Relaxed structures: Fm-3m Pt(111) on Pm-3m HoRh(100)

5 cells of Pt(111) on 3 of HoRh(100), with [1-21] along [011]; the film is strained by +2.9% and −1.0% in the plane and −1.1% along its normal. The learned potential PET-MAD placed the film on the substrate, for up to three pairs of terminations. DFT then relaxed up to 6 Å on each side of the interface, with the rest of the substrate held and the rest of the film rigid, and the same atoms of each slab alone.

The interface (Ho12Pt30Rh12), relaxed in r2SCAN+rVV10:
54
Lattice="3.3742 3.3742 0 -6.7485 3.3742 0 0 0 38.4" pbc="T T F"
Rh -1.692 1.681 6.566
Rh -5.066 5.055 6.566
Rh -1.692 5.055 6.566
Ho -3.378 3.368 7.897
Ho -0.004 3.368 7.897
Ho -3.378 6.742 7.897
Rh -1.69 1.685 9.68
Rh 1.685 1.685 9.68
Rh -1.69 5.059 9.68
Ho 0 0 11.322
Ho -3.374 3.374 11.322
Ho 0 3.374 11.322
Rh -1.687 1.687 13.009
Rh 1.687 1.687 13.009
Rh -1.687 5.061 13.009
Ho -3.373 3.374 14.721
Ho 0 3.374 14.721
Ho -3.375 6.746 14.714
Rh -1.685 1.684 16.374
Rh 1.674 1.673 16.374
Rh -1.682 5.064 16.374
Ho -3.423 6.694 18.147
Ho -3.337 3.394 18.174
Ho 0.005 3.386 18.178
Pt 0.757 0.929 20.509
Pt -4.047 2.162 20.482
Pt -1.365 2.874 20.494
Pt 1.453 3.561 20.522
Pt -3.346 4.956 20.517
Pt -0.811 1.377 22.83
Pt -2.861 3.38 22.824
Pt -0.155 4.055 22.821
Pt -2.165 6.099 22.825
Pt 1.895 2.057 22.85
Pt -2.362 1.837 25.063
Pt 0.339 2.52 25.075
Pt 3.047 3.197 25.079
Pt -4.382 3.865 25.073
Pt -1.689 4.538 25.061
Pt 0.817 0.966 27.275
Pt -3.907 2.315 27.275
Pt -1.208 2.99 27.275
Pt 1.491 3.665 27.275
Pt -3.232 5.015 27.275
Pt -0.744 1.429 29.496
Pt 1.955 2.104 29.496
Pt -5.468 2.779 29.496
Pt -2.769 3.454 29.496
Pt -0.069 4.129 29.496
Pt -2.305 1.893 31.758
Pt 0.395 2.568 31.758
Pt 3.094 3.243 31.758
Pt -4.329 3.918 31.758
Pt -1.63 4.593 31.758

The strained slab of Fm-3m Pt(111) alone (Pt30), relaxed in r2SCAN+rVV10:
30
Lattice="3.3742 3.3742 0 -6.7485 3.3742 0 0 0 25.6" pbc="T T F"
Pt 0.726 0.863 7.25
Pt -3.998 2.212 7.25
Pt -1.298 2.887 7.249
Pt 1.402 3.561 7.249
Pt -3.323 4.911 7.25
Pt -0.824 1.337 9.497
Pt 1.876 2.012 9.497
Pt -2.848 3.362 9.497
Pt -0.149 4.037 9.496
Pt -2.173 6.061 9.497
Pt -2.37 1.821 11.705
Pt 0.329 2.496 11.705
Pt 3.029 3.171 11.705
Pt -4.395 3.846 11.705
Pt -1.696 4.521 11.705
Pt 0.804 0.952 13.91
Pt -3.92 2.302 13.91
Pt -1.22 2.977 13.91
Pt 1.479 3.652 13.91
Pt -3.245 5.001 13.91
Pt -0.756 1.416 16.13
Pt 1.943 2.091 16.13
Pt -5.48 2.766 16.13
Pt -2.781 3.44 16.13
Pt -0.082 4.115 16.13
Pt -2.317 1.88 18.392
Pt 0.382 2.555 18.392
Pt 3.082 3.23 18.392
Pt -4.342 3.905 18.392
Pt -1.642 4.579 18.392

The interface (Ho12Pt30Rh12), relaxed in r2SCAN+rVV10:
54
Lattice="3.3742 3.3742 0 -6.7485 3.3742 0 0 0 38.4" pbc="T T F"
Ho 0 0.001 6.754
Ho -3.374 3.375 6.754
Ho 0 3.375 6.754
Rh -1.69 1.685 8.336
Rh 1.685 1.686 8.336
Rh -1.69 5.06 8.336
Ho 0.004 0.003 10.129
Ho -3.37 3.377 10.129
Ho 0.004 3.378 10.129
Rh -1.687 1.687 11.84
Rh 1.687 1.687 11.84
Rh -1.687 5.061 11.84
Ho 0 0 13.527
Ho -3.374 3.374 13.527
Ho 0 3.374 13.527
Rh 1.639 1.645 15.093
Rh -1.712 1.715 15.141
Rh -1.668 5.039 15.144
Ho 3.27 3.283 16.654
Ho -3.297 3.329 17.088
Ho -0.055 3.465 17.081
Rh 1.538 1.556 18.125
Rh -1.402 1.496 18.199
Rh -1.901 5.351 18.19
Pt -2.099 3.821 20.249
Pt -4.022 6.04 20.238
Pt -4.748 3.332 20.342
Pt 0.485 4.606 20.268
Pt -0.009 1.952 20.352
Pt -1.603 2.408 22.558
Pt 1.124 3.098 22.555
Pt -6.313 3.766 22.578
Pt -3.603 4.451 22.555
Pt -0.927 5.103 22.561
Pt -1.107 0.879 24.796
Pt -3.129 2.9 24.791
Pt -0.427 3.575 24.789
Pt -5.147 4.929 24.795
Pt -2.451 5.598 24.796
Pt -2.645 1.359 27.005
Pt 0.054 2.034 27.005
Pt -4.67 3.384 27.005
Pt -1.971 4.059 27.005
Pt -3.995 6.083 27.005
Pt -1.507 2.498 29.225
Pt 1.193 3.172 29.225
Pt -6.231 3.847 29.225
Pt -3.531 4.522 29.225
Pt -0.832 5.197 29.225
Pt -1.043 0.937 31.487
Pt -3.067 2.962 31.487
Pt -0.368 3.637 31.487
Pt -5.092 4.986 31.487
Pt -2.393 5.661 31.487
